Relaxed surfaces of SNa3C6 (P21/m)

Miller indices refer to the conventional cell with roughly a = 7.5 Å, b = 4.3 Å, c = 7.9 Å, beta = 98.8°. A slab's termination, or an adsorbate's site, needn't be the most stable one. Unless it was free, the lattice is the bulk crystal's, which may come from another functional.

A (001) slab (24 C, 12 Na and 4 S atoms), relaxed in PBEsol with the first 17 atoms held:
40
Lattice="4.3049 0 0 0 7.5026 0 0 0 28.0377" pbc="T T F"
C 0.358 0.677 12.806
C 1.795 0.677 12.806
C 2.509 1.929 12.837
C 3.948 1.929 12.837
C 0.357 3.182 12.765
C 1.796 3.182 12.765
C 2.51 4.434 12.797
C 3.947 4.434 12.797
C 0.356 5.683 12.795
C 1.797 5.683 12.795
C 2.508 6.931 12.807
C 3.949 6.931 12.807
Na 1.076 3.272 15.2
Na 3.229 0.93 15.291
Na 3.229 5.553 15.263
S 1.076 6.976 16.525
S 3.229 3.246 16.868
Na 1.076 5.637 7.166
Na 3.229 0.389 7.536
Na 3.229 3.375 7.545
S 1.076 1.878 8.688
S 3.229 5.636 9.104
Na 1.076 4.21 10.274
Na 1.076 7.054 10.291
Na 3.229 1.866 10.398
Na 1.076 1.786 18.113
Na 1.076 4.662 18.129
Na 3.229 6.929 18.182
C 0.357 0.802 20.61
C 1.796 0.802 20.61
C 2.511 2.052 20.593
C 3.947 2.052 20.593
C 0.356 3.301 20.584
C 1.796 3.301 20.584
C 2.511 4.551 20.588
C 3.947 4.551 20.588
C 0.357 5.801 20.605
C 1.795 5.801 20.605
C 2.511 7.053 20.633
C 3.947 7.053 20.633
